Relaxed surfaces of SrNiO3 (Pm-3m)

Miller indices refer to the conventional cell with roughly a = 3.9 Å. A slab's termination, or an adsorbate's site, needn't be the most stable one. Unless it was free, the lattice is the bulk crystal's, which may come from another functional.

A (211) slab (7 Ni, 21 O and 7 Sr atoms, net moment 5.8 μB), relaxed in r2SCAN with the first 15 atoms held:
35
Lattice="5.3708 0 0 0 6.5778 0 0 0 25.4777" pbc="T T F"
O 1.343 2.193 10.801
O 4.028 2.193 10.801
Ni 0 1.096 11.576
Sr 0 4.385 11.576
O 2.685 4.385 11.576
O 1.343 0 12.351
O 4.028 0 12.351
O 0 2.193 13.126
Sr 2.685 2.193 13.126
Ni 2.685 5.482 13.126
O 1.343 4.385 13.902
O 4.028 4.385 13.902
Sr 0 0 14.677
O 2.685 0 14.677
Ni 0 3.289 14.677
O 0.508 6.424 7.211
O 4.509 6.495 7.404
Sr 0.021 2.137 8.562
O 2.694 2.121 8.619
Ni 5.366 5.348 8.611
O 1.454 4.399 9.018
O 4.141 4.24 9.229
O 0.056 0.074 9.969
Ni 2.662 3.26 9.987
Sr 2.696 6.574 10.131
O 1.311 2.096 15.522
O 4.062 2.095 15.521
Sr 2.686 4.333 16.061
Ni 2.686 1.179 16.378
O 0 4.251 16.398
Ni 0.001 5.728 17.338
O 1.446 0.076 17.384
O 3.927 0.075 17.388
Sr 0 2.18 17.687
O 2.685 2.425 17.723

A (110) slab (4 Ni, 12 O and 4 Sr atoms, net moment 5 μB), relaxed in r2SCAN:
20
Lattice="3.7977 0 0 0 5.3708 0 0 0 26.1416" pbc="T T F"
O 1.899 1.374 7.976
O 0 5.2 9.01
Ni 1.899 0.093 9.134
Sr 0 2.6 9.124
O 1.899 3.903 10.136
O 1.899 1.233 10.616
O 0 2.776 11.664
Sr 0 0.03 11.777
Ni 1.899 2.717 11.75
O 1.899 4.249 12.921
O 1.899 1.564 13.221
Ni 1.899 0.032 14.391
Sr 0 2.716 14.364
O 0 0.091 14.477
O 1.899 3.918 15.526
O 1.899 1.218 16.006
Ni 1.899 2.779 17.008
Sr 0 5.285 17.017
O 0 2.515 17.132
O 1.899 4.06 18.166

A (100) slab (3 Ni, 9 O and 3 Sr atoms, net moment 3.9 μB), relaxed in r2SCAN with the first 5 atoms held:
15
Lattice="3.7977 0 0 0 3.7977 0 0 0 24.8943" pbc="T T F"
Sr 0 0 11.498
O 1.899 1.899 11.498
O 1.899 0 13.397
O 0 1.899 13.397
Ni 1.899 1.899 13.397
O 1.899 1.899 7.662
Sr 0 0 7.92
Ni 1.899 1.899 9.499
O 1.899 0 9.613
O 0 1.899 9.613
Sr 0 0 15.257
O 1.899 1.899 15.284
Ni 1.899 1.899 17.193
O 1.899 0 17.352
O 0 1.899 17.352

A (221) slab (18 Ni, 54 O and 18 Sr atoms, net moment 16.9 μB), relaxed in r2SCAN:
90
Lattice="5.3708 0 0 0 16.1124 0 0 0 26.7932" pbc="T T F"
O 0.113 2.893 7.973
O 3.958 4.947 7.969
O 2.808 11.055 8.137
O 1.201 12.902 8.054
Ni 0.135 1.18 8.287
Sr 2.805 2.707 8.397
Sr 0.126 10.553 8.389
O 1.516 0.268 8.716
O 4.036 0.442 8.779
Ni 5.271 4.516 9.014
O 4.24 8.386 8.964
O 1.378 8.528 9.09
Ni 2.608 12.531 9.058
Sr 2.696 6.428 9.59
O 0.173 6.199 9.746
O 2.866 14.249 9.676
Sr 0 14.384 9.686
O 1.466 4.036 9.897
O 4.235 12.082 9.913
Ni 0.066 8.021 10.198
Ni 2.69 16.075 10.189
O 4.121 3.757 10.31
O 1.509 11.901 10.463
O 2.486 1.779 10.723
O 5.219 9.804 10.861
Sr 2.68 9.779 10.969
Sr 5.357 1.797 11.112
Ni 5.346 11.635 11.45
O 1.329 15.612 11.439
Ni 2.657 3.6 11.458
O 3.966 7.587 11.546
O 4.039 15.832 11.465
O 1.291 7.684 11.593
O 2.632 5.413 11.91
O 5.258 13.442 12.013
Sr 5.305 5.423 12.169
Sr 2.615 13.46 12.199
O 1.179 3.304 12.69
O 3.865 11.306 12.687
O 3.828 3.098 12.825
Ni 2.662 7.126 12.76
Ni 5.325 15.194 12.785
O 1.142 11.129 12.868
O 0.077 0.91 13.404
Sr 2.629 0.888 13.379
O 2.762 8.937 13.389
Sr 5.314 8.959 13.414
O 3.828 14.83 13.925
Ni 5.348 2.721 14.033
O 1.142 6.748 13.968
Ni 2.64 10.765 14.008
O 3.864 6.543 14.103
O 1.179 14.653 14.106
Sr 2.619 4.423 14.624
Sr 5.3 12.498 14.594
O 2.573 12.517 14.78
O 5.317 4.433 14.884
O 3.976 2.163 15.2
O 1.281 2.259 15.247
Ni 5.343 6.247 15.335
O 1.354 10.126 15.328
Ni 2.661 14.324 15.343
O 4.014 10.347 15.354
Sr 2.672 8.049 15.681
Sr 5.366 0.068 15.824
O 2.534 0.043 15.932
O 5.172 8.068 16.07
O 4.195 14.058 16.33
O 1.436 6.089 16.483
Ni 2.752 1.826 16.595
Ni 0.005 9.884 16.604
O 4.151 5.811 16.896
O 1.55 13.877 16.88
O 2.858 3.648 17.047
Sr 2.685 11.575 17.107
O 0.181 11.71 17.117
Sr 0.01 3.418 17.203
O 4.064 1.318 17.703
Ni 5.294 13.428 17.735
O 1.554 1.46 17.83
Ni 2.585 5.33 17.779
O 1.35 9.404 18.014
O 4.201 9.579 18.077
Sr 0.119 7.139 18.396
Sr 2.812 15.406 18.404
Ni 2.821 8.666 18.506
O 3.886 13.057 18.739
O 0.123 14.903 18.656
O 1.272 4.899 18.824
O 2.799 6.953 18.82
